Relaxed structures from a DFT study of CH3C(CH2)NCHC adsorbed on Si-terminated NiSi2(111)

They can include metastable forms and reference structures, such as a clean host or a free molecule. Learned potentials proposed many of the starting structures, and made any amorphous part.

A slab (C5H6NNi36Si72), relaxed in rev-vdW-DF2 with the first 54 atoms held:
120
Lattice="11.5344 0 0 -5.7672 9.9891 0 0 0 27.5" pbc="T T F"
Si 0 2.22 6
Si 3.845 2.22 6
Si 7.69 2.22 6
Si -1.922 5.55 6
Si 1.922 5.55 6
Si 5.767 5.55 6
Si -3.845 8.879 6
Si 0 8.879 6
Si 3.845 8.879 6
Ni 1.922 1.11 6.785
Ni 5.767 1.11 6.785
Ni 9.612 1.11 6.785
Ni 0 4.44 6.785
Ni 3.845 4.44 6.785
Ni 7.69 4.44 6.785
Ni -1.922 7.769 6.785
Ni 1.922 7.769 6.785
Ni 5.767 7.769 6.785
Si 0 0 7.57
Si 3.845 0 7.57
Si 7.69 0 7.57
Si -1.922 3.33 7.57
Si 1.922 3.33 7.57
Si 5.767 3.33 7.57
Si -3.845 6.659 7.57
Si 0 6.659 7.57
Si 3.845 6.659 7.57
Si 1.922 1.11 9.139
Si 5.767 1.11 9.139
Si 9.612 1.11 9.139
Si 0 4.44 9.139
Si 3.845 4.44 9.139
Si 7.69 4.44 9.139
Si -1.922 7.769 9.139
Si 1.922 7.769 9.139
Si 5.767 7.769 9.139
Ni 0 0 9.924
Ni 3.845 0 9.924
Ni 7.69 0 9.924
Ni -1.922 3.33 9.924
Ni 1.922 3.33 9.924
Ni 5.767 3.33 9.924
Ni -3.845 6.659 9.924
Ni 0 6.659 9.924
Ni 3.845 6.659 9.924
Si 0 2.22 10.709
Si 3.845 2.22 10.709
Si 7.69 2.22 10.709
Si -1.922 5.55 10.709
Si 1.922 5.55 10.709
Si 5.767 5.55 10.709
Si -3.845 8.879 10.709
Si 0 8.879 10.709
Si 3.845 8.879 10.709
Si -1.895 3.315 12.28
Si 1.954 3.313 12.273
Si 5.791 3.301 12.279
Si -3.81 6.637 12.275
Si 0.035 6.642 12.274
Si 3.878 6.625 12.282
Si -5.734 9.973 12.276
Si -1.884 9.987 12.268
Si 1.957 9.971 12.275
Ni 0.038 2.202 13.045
Ni -3.79 8.875 13.028
Ni 3.86 2.208 13.101
Ni 7.718 2.195 13.061
Ni -1.885 5.536 13.054
Ni 1.952 5.525 13.069
Ni 5.809 5.507 13.066
Ni 3.873 8.848 13.055
Ni 0.037 8.867 13.056
Si 9.65 1.085 13.841
Si 1.951 7.742 13.849
Si 5.82 7.745 13.775
Si -1.882 7.757 13.843
Si 1.938 1.085 13.902
Si 5.794 1.097 13.862
Si 0.034 4.412 13.866
Si 3.876 4.429 13.9
Si 7.737 4.408 13.876
Si 0.038 2.205 15.421
Si 7.738 2.182 15.444
Si -1.873 5.58 15.425
Si -3.753 8.835 15.403
Si 3.915 8.81 15.439
Si 0.069 8.861 15.431
Si 3.837 2.202 15.493
Si 1.938 5.496 15.476
Si 5.84 5.469 15.472
Ni 5.89 7.695 16.02
Ni 9.675 1.037 16.125
Ni 1.984 7.722 16.148
Ni 1.888 1.046 16.242
Ni 5.785 1.107 16.165
Ni 0.002 4.396 16.179
Ni 3.87 4.427 16.219
Ni 7.786 4.378 16.199
Ni -1.833 7.776 16.159
Si 5.817 3.325 16.939
Si -3.761 6.633 16.9
Si 0.059 6.62 16.919
Si 1.923 9.933 16.875
Si -1.907 9.97 16.884
Si -1.873 3.334 17.032
Si 1.934 3.3 16.964
Si 3.958 6.697 16.951
Si 5.749 9.797 16.956
C 9.868 1.783 17.957
N 4.828 9.63 18.654
H 5.518 6.935 18.849
C 4.448 7.189 18.829
C 10.253 1.009 18.979
C 4.183 8.599 19.181
H 3.898 6.525 19.51
H 10.4 1.319 20.019
H 2.273 8.123 19.996
H 2.692 9.861 20.128
C 3.089 8.839 20.176
H 3.467 8.65 21.196

A slab (C5H6NNi36Si72), relaxed in rev-vdW-DF2 with the first 54 atoms held:
120
Lattice="11.5344 0 0 -5.7672 9.9891 0 0 0 27.5" pbc="T T F"
Si 0 2.22 6
Si 3.845 2.22 6
Si 7.69 2.22 6
Si -1.922 5.55 6
Si 1.922 5.55 6
Si 5.767 5.55 6
Si -3.845 8.879 6
Si 0 8.879 6
Si 3.845 8.879 6
Ni 1.922 1.11 6.785
Ni 5.767 1.11 6.785
Ni 9.612 1.11 6.785
Ni 0 4.44 6.785
Ni 3.845 4.44 6.785
Ni 7.69 4.44 6.785
Ni -1.922 7.769 6.785
Ni 1.922 7.769 6.785
Ni 5.767 7.769 6.785
Si 0 0 7.57
Si 3.845 0 7.57
Si 7.69 0 7.57
Si -1.922 3.33 7.57
Si 1.922 3.33 7.57
Si 5.767 3.33 7.57
Si -3.845 6.659 7.57
Si 0 6.659 7.57
Si 3.845 6.659 7.57
Si 1.922 1.11 9.139
Si 5.767 1.11 9.139
Si 9.612 1.11 9.139
Si 0 4.44 9.139
Si 3.845 4.44 9.139
Si 7.69 4.44 9.139
Si -1.922 7.769 9.139
Si 1.922 7.769 9.139
Si 5.767 7.769 9.139
Ni 0 0 9.924
Ni 3.845 0 9.924
Ni 7.69 0 9.924
Ni -1.922 3.33 9.924
Ni 1.922 3.33 9.924
Ni 5.767 3.33 9.924
Ni -3.845 6.659 9.924
Ni 0 6.659 9.924
Ni 3.845 6.659 9.924
Si 0 2.22 10.709
Si 3.845 2.22 10.709
Si 7.69 2.22 10.709
Si -1.922 5.55 10.709
Si 1.922 5.55 10.709
Si 5.767 5.55 10.709
Si -3.845 8.879 10.709
Si 0 8.879 10.709
Si 3.845 8.879 10.709
Si -1.904 3.319 12.272
Si 1.957 3.314 12.264
Si 5.791 3.336 12.277
Si -3.803 6.649 12.275
Si 0.037 6.639 12.277
Si 3.892 6.623 12.278
Si -5.733 9.957 12.271
Si -1.887 9.975 12.277
Si 1.946 9.966 12.28
Ni 0.039 2.204 13.03
Ni 7.693 2.216 13.038
Ni 3.882 8.826 13.037
Ni 3.87 2.212 13.066
Ni -1.883 5.53 13.061
Ni 1.961 5.517 13.069
Ni 5.834 5.55 13.126
Ni -3.804 8.866 13.062
Ni 0.029 8.854 13.068
Si 9.629 1.079 13.737
Si 5.793 1.094 13.841
Si 1.961 7.74 13.846
Si 1.954 1.092 13.856
Si 0.037 4.415 13.857
Si 3.899 4.43 13.872
Si 7.754 4.416 13.925
Si -1.897 7.741 13.866
Si 5.82 7.775 13.922
Si 0.046 2.185 15.355
Si 7.706 2.222 15.423
Si 3.911 8.803 15.422
Si 3.878 2.212 15.451
Si -1.851 5.534 15.451
Si 1.986 5.496 15.452
Si 5.876 5.557 15.531
Si 0.021 8.834 15.451
Si -3.768 8.861 15.458
Ni 9.578 1.03 15.959
Ni 5.784 1.078 16.138
Ni 1.957 7.717 16.145
Ni 1.939 1.107 16.173
Ni 0.058 4.363 16.172
Ni 3.946 4.439 16.178
Ni -1.867 7.74 16.174
Ni 7.824 4.384 16.274
Ni 5.841 7.823 16.272
Si 1.953 9.955 16.804
Si 2.004 3.319 16.912
Si 5.848 3.287 16.916
Si 0.047 6.604 16.892
Si 3.898 6.668 16.924
Si -1.889 9.972 16.908
Si -3.77 6.642 16.955
Si -0.036 0.204 17.059
Si -1.719 3.119 17.052
C 10.138 1.364 17.86
N 8.114 0.264 18.601
C 9.243 0.908 18.869
H 1.682 7.823 19.365
H 5.976 1.695 19.531
C 1.402 9.906 19.637
H 9.463 1.081 19.933
C 1.151 8.618 19.888
C 6.496 1.085 20.29
H 0.399 8.337 20.626
H 7.228 1.744 20.784
H 5.768 0.746 21.037

A slab (C5H6NNi36Si72), relaxed in rev-vdW-DF2 with the first 54 atoms held:
120
Lattice="11.5344 0 0 -5.7672 9.9891 0 0 0 27.5" pbc="T T F"
Si 0 2.22 6
Si 3.845 2.22 6
Si 7.69 2.22 6
Si -1.922 5.55 6
Si 1.922 5.55 6
Si 5.767 5.55 6
Si -3.845 8.879 6
Si 0 8.879 6
Si 3.845 8.879 6
Ni 1.922 1.11 6.785
Ni 5.767 1.11 6.785
Ni 9.612 1.11 6.785
Ni 0 4.44 6.785
Ni 3.845 4.44 6.785
Ni 7.69 4.44 6.785
Ni -1.922 7.769 6.785
Ni 1.922 7.769 6.785
Ni 5.767 7.769 6.785
Si 0 0 7.57
Si 3.845 0 7.57
Si 7.69 0 7.57
Si -1.922 3.33 7.57
Si 1.922 3.33 7.57
Si 5.767 3.33 7.57
Si -3.845 6.659 7.57
Si 0 6.659 7.57
Si 3.845 6.659 7.57
Si 1.922 1.11 9.139
Si 5.767 1.11 9.139
Si 9.612 1.11 9.139
Si 0 4.44 9.139
Si 3.845 4.44 9.139
Si 7.69 4.44 9.139
Si -1.922 7.769 9.139
Si 1.922 7.769 9.139
Si 5.767 7.769 9.139
Ni 0 0 9.924
Ni 3.845 0 9.924
Ni 7.69 0 9.924
Ni -1.922 3.33 9.924
Ni 1.922 3.33 9.924
Ni 5.767 3.33 9.924
Ni -3.845 6.659 9.924
Ni 0 6.659 9.924
Ni 3.845 6.659 9.924
Si 0 2.22 10.709
Si 3.845 2.22 10.709
Si 7.69 2.22 10.709
Si -1.922 5.55 10.709
Si 1.922 5.55 10.709
Si 5.767 5.55 10.709
Si -3.845 8.879 10.709
Si 0 8.879 10.709
Si 3.845 8.879 10.709
Si -1.884 3.315 12.277
Si 1.952 3.315 12.273
Si 5.799 3.313 12.27
Si -3.809 6.64 12.276
Si 0.026 6.649 12.28
Si 3.872 6.646 12.271
Si -5.719 9.966 12.271
Si -1.883 9.971 12.276
Si 1.952 9.974 12.276
Ni 5.792 5.532 13.043
Ni 3.889 8.869 13.048
Ni 0.04 2.189 13.061
Ni 3.877 2.205 13.053
Ni 7.726 2.207 13.059
Ni -1.888 5.535 13.075
Ni 1.951 5.536 13.062
Ni -3.789 8.851 13.078
Ni 0.034 8.863 13.076
Si 0.036 4.415 13.836
Si 3.873 4.417 13.843
Si 7.72 4.426 13.844
Si 1.968 7.756 13.833
Si 5.807 7.752 13.835
Si 1.968 1.081 13.863
Si 5.801 1.098 13.852
Si 9.649 1.094 13.856
Si -1.863 7.745 13.923
Si 0.061 2.179 15.442
Si 3.892 2.187 15.431
Si 7.754 2.216 15.443
Si 5.753 5.494 15.407
Si 3.928 8.862 15.425
Si -1.878 5.527 15.465
Si 1.97 5.531 15.457
Si -3.76 8.828 15.454
Si 0.072 8.864 15.476
Ni 0.046 4.402 16.117
Ni 7.715 4.441 16.148
Ni 5.834 7.722 16.134
Ni 2.014 7.762 16.116
Ni 1.984 1.054 16.173
Ni 5.83 1.107 16.153
Ni 9.674 1.095 16.164
Ni 3.864 4.391 16.157
Ni -1.789 7.744 16.266
Si 3.923 0.008 16.941
Si -1.878 3.323 16.914
Si 1.951 3.29 16.88
Si 5.816 3.326 16.887
Si 3.911 6.631 16.894
Si -5.719 9.942 16.904
Si 1.99 9.969 16.861
Si 0.127 6.613 16.961
Si 7.673 6.604 16.958
C -2.607 7.325 18.032
C 0.273 6.43 18.877
H -0.475 5.66 19.126
H 1.283 6.042 19.083
C -2.31 7.514 19.332
H 1.953 8.577 19.39
C 0.001 7.705 19.617
N -1.187 8.156 19.833
H -3.03 7.213 20.107
C 1.176 8.456 20.162
H 0.87 9.436 20.545
H 1.636 7.874 20.979

A slab (C5H6NNi36Si72), relaxed in rev-vdW-DF2 with the first 54 atoms held:
120
Lattice="11.5344 0 0 -5.7672 9.9891 0 0 0 27.5" pbc="T T F"
Si 0 2.22 6
Si 3.845 2.22 6
Si 7.69 2.22 6
Si -1.922 5.55 6
Si 1.922 5.55 6
Si 5.767 5.55 6
Si -3.845 8.879 6
Si 0 8.879 6
Si 3.845 8.879 6
Ni 1.922 1.11 6.785
Ni 5.767 1.11 6.785
Ni 9.612 1.11 6.785
Ni 0 4.44 6.785
Ni 3.845 4.44 6.785
Ni 7.69 4.44 6.785
Ni -1.922 7.769 6.785
Ni 1.922 7.769 6.785
Ni 5.767 7.769 6.785
Si 0 0 7.57
Si 3.845 0 7.57
Si 7.69 0 7.57
Si -1.922 3.33 7.57
Si 1.922 3.33 7.57
Si 5.767 3.33 7.57
Si -3.845 6.659 7.57
Si 0 6.659 7.57
Si 3.845 6.659 7.57
Si 1.922 1.11 9.139
Si 5.767 1.11 9.139
Si 9.612 1.11 9.139
Si 0 4.44 9.139
Si 3.845 4.44 9.139
Si 7.69 4.44 9.139
Si -1.922 7.769 9.139
Si 1.922 7.769 9.139
Si 5.767 7.769 9.139
Ni 0 0 9.924
Ni 3.845 0 9.924
Ni 7.69 0 9.924
Ni -1.922 3.33 9.924
Ni 1.922 3.33 9.924
Ni 5.767 3.33 9.924
Ni -3.845 6.659 9.924
Ni 0 6.659 9.924
Ni 3.845 6.659 9.924
Si 0 2.22 10.709
Si 3.845 2.22 10.709
Si 7.69 2.22 10.709
Si -1.922 5.55 10.709
Si 1.922 5.55 10.709
Si 5.767 5.55 10.709
Si -3.845 8.879 10.709
Si 0 8.879 10.709
Si 3.845 8.879 10.709
Si -1.897 3.335 12.277
Si 1.94 3.321 12.272
Si 5.805 3.31 12.265
Si -3.796 6.622 12.277
Si 0.042 6.647 12.274
Si 3.884 6.638 12.277
Si -5.744 9.967 12.28
Si -1.89 9.956 12.271
Si 1.959 9.974 12.278
Ni 0.003 2.218 13.038
Ni 3.881 2.204 13.027
Ni -3.81 8.826 13.038
Ni 7.721 2.207 13.072
Ni -1.855 5.548 13.126
Ni 1.962 5.532 13.062
Ni 5.809 5.513 13.067
Ni 0.038 8.864 13.06
Ni 3.875 8.853 13.068
Si 1.937 1.079 13.739
Si 5.798 1.093 13.85
Si 5.806 7.734 13.842
Si 9.645 1.089 13.856
Si 0.065 4.415 13.928
Si 3.882 4.414 13.853
Si 7.748 4.427 13.875
Si 1.948 7.742 13.866
Si -1.873 7.773 13.92
Si 3.883 2.187 15.35
Si 0.016 2.225 15.428
Si 5.835 5.484 15.449
Si -3.788 8.8 15.421
Si 3.874 8.829 15.45
Si 7.734 2.206 15.457
Si 1.995 5.539 15.452
Si -1.811 5.551 15.533
Si 0.069 8.858 15.452
Ni 1.879 1.029 15.962
Ni 5.801 7.698 16.139
Ni 5.779 1.109 16.163
Ni 9.646 1.067 16.162
Ni 3.902 4.363 16.166
Ni 7.799 4.428 16.183
Ni 1.978 7.745 16.174
Ni 0.138 4.387 16.279
Ni -1.856 7.821 16.27
Si -5.718 9.924 16.833
Si -1.83 3.277 16.936
Si 5.848 3.318 16.91
Si 3.895 6.596 16.895
Si -3.794 6.657 16.922
Si 1.941 9.977 16.885
Si 3.804 0.196 17.033
Si 0.074 6.644 16.955
Si 2.132 3.126 17.06
C 2.438 1.388 17.852
N 0.57 0.06 18.638
C 1.636 0.823 18.879
H 3.805 8.898 18.86
C 5.749 9.275 19.69
C 4.26 9.322 19.772
H 9.663 0.369 19.854
H 1.877 0.985 19.939
H -3.921 8.474 20.322
C 6.537 8.538 20.484
H 3.901 8.736 20.627
H 6.107 7.956 21.298

A slab (C5H6NNi36Si72), relaxed in rev-vdW-DF2 with the first 54 atoms held:
120
Lattice="11.5344 0 0 -5.7672 9.9891 0 0 0 27.5" pbc="T T F"
Si 0 2.22 6
Si 3.845 2.22 6
Si 7.69 2.22 6
Si -1.922 5.55 6
Si 1.922 5.55 6
Si 5.767 5.55 6
Si -3.845 8.879 6
Si 0 8.879 6
Si 3.845 8.879 6
Ni 1.922 1.11 6.785
Ni 5.767 1.11 6.785
Ni 9.612 1.11 6.785
Ni 0 4.44 6.785
Ni 3.845 4.44 6.785
Ni 7.69 4.44 6.785
Ni -1.922 7.769 6.785
Ni 1.922 7.769 6.785
Ni 5.767 7.769 6.785
Si 0 0 7.57
Si 3.845 0 7.57
Si 7.69 0 7.57
Si -1.922 3.33 7.57
Si 1.922 3.33 7.57
Si 5.767 3.33 7.57
Si -3.845 6.659 7.57
Si 0 6.659 7.57
Si 3.845 6.659 7.57
Si 1.922 1.11 9.139
Si 5.767 1.11 9.139
Si 9.612 1.11 9.139
Si 0 4.44 9.139
Si 3.845 4.44 9.139
Si 7.69 4.44 9.139
Si -1.922 7.769 9.139
Si 1.922 7.769 9.139
Si 5.767 7.769 9.139
Ni 0 0 9.924
Ni 3.845 0 9.924
Ni 7.69 0 9.924
Ni -1.922 3.33 9.924
Ni 1.922 3.33 9.924
Ni 5.767 3.33 9.924
Ni -3.845 6.659 9.924
Ni 0 6.659 9.924
Ni 3.845 6.659 9.924
Si 0 2.22 10.709
Si 3.845 2.22 10.709
Si 7.69 2.22 10.709
Si -1.922 5.55 10.709
Si 1.922 5.55 10.709
Si 5.767 5.55 10.709
Si -3.845 8.879 10.709
Si 0 8.879 10.709
Si 3.845 8.879 10.709
Si -1.889 3.311 12.275
Si 1.959 3.307 12.273
Si 5.804 3.321 12.273
Si -3.811 6.644 12.277
Si 0.031 6.642 12.272
Si 3.875 6.644 12.276
Si -5.734 9.966 12.28
Si -1.888 9.975 12.276
Si 1.952 9.977 12.272
Ni 1.954 5.524 13.044
Ni 0.037 2.196 13.058
Ni 3.89 2.21 13.064
Ni 7.724 2.206 13.068
Ni -1.888 5.529 13.062
Ni 5.8 5.539 13.069
Ni -3.802 8.86 13.061
Ni 0.037 8.86 13.065
Ni 3.869 8.865 13.051
Si 1.966 1.092 13.842
Si 9.652 1.087 13.85
Si 0.034 4.415 13.85
Si 1.959 7.742 13.848
Si 5.808 1.089 13.863
Si 3.883 4.426 13.865
Si 7.72 4.428 13.861
Si -1.88 7.746 13.855
Si 5.804 7.764 13.862
Si 3.926 2.21 15.446
Si -1.877 5.522 15.443
Si 1.93 5.478 15.413
Si 5.812 5.546 15.449
Si 3.886 8.846 15.434
Si 0.066 2.2 15.452
Si 7.753 2.188 15.451
Si 0.079 8.844 15.454
Si -3.765 8.858 15.453
Ni 2.009 1.105 16.131
Ni 9.69 1.069 16.143
Ni 5.846 1.072 16.172
Ni 0.027 4.397 16.163
Ni 3.897 4.431 16.181
Ni 7.724 4.421 16.168
Ni -1.848 7.74 16.163
Ni 1.997 7.694 16.152
Ni 5.837 7.799 16.156
Si 0.122 0 16.935
Si -1.891 3.286 16.878
Si 1.977 3.31 16.915
Si 5.813 3.298 16.906
Si -3.767 6.638 16.919
Si 0.074 6.621 16.895
Si 2.007 9.934 16.921
Si -1.863 9.97 16.886
Si 3.864 6.577 17.012
C 5.033 7.547 17.972
N 5.829 9.668 18.707
H -0.083 2.337 18.805
C 5.155 8.475 18.95
C 0.453 1.86 19.626
C 0.523 0.521 19.742
H 4.663 8.377 19.925
H 0.895 2.509 20.381
H -3.784 9.159 20.557
C -4.601 9.813 20.906
H 6.218 9.174 21.446
H 1.57 0.556 21.616
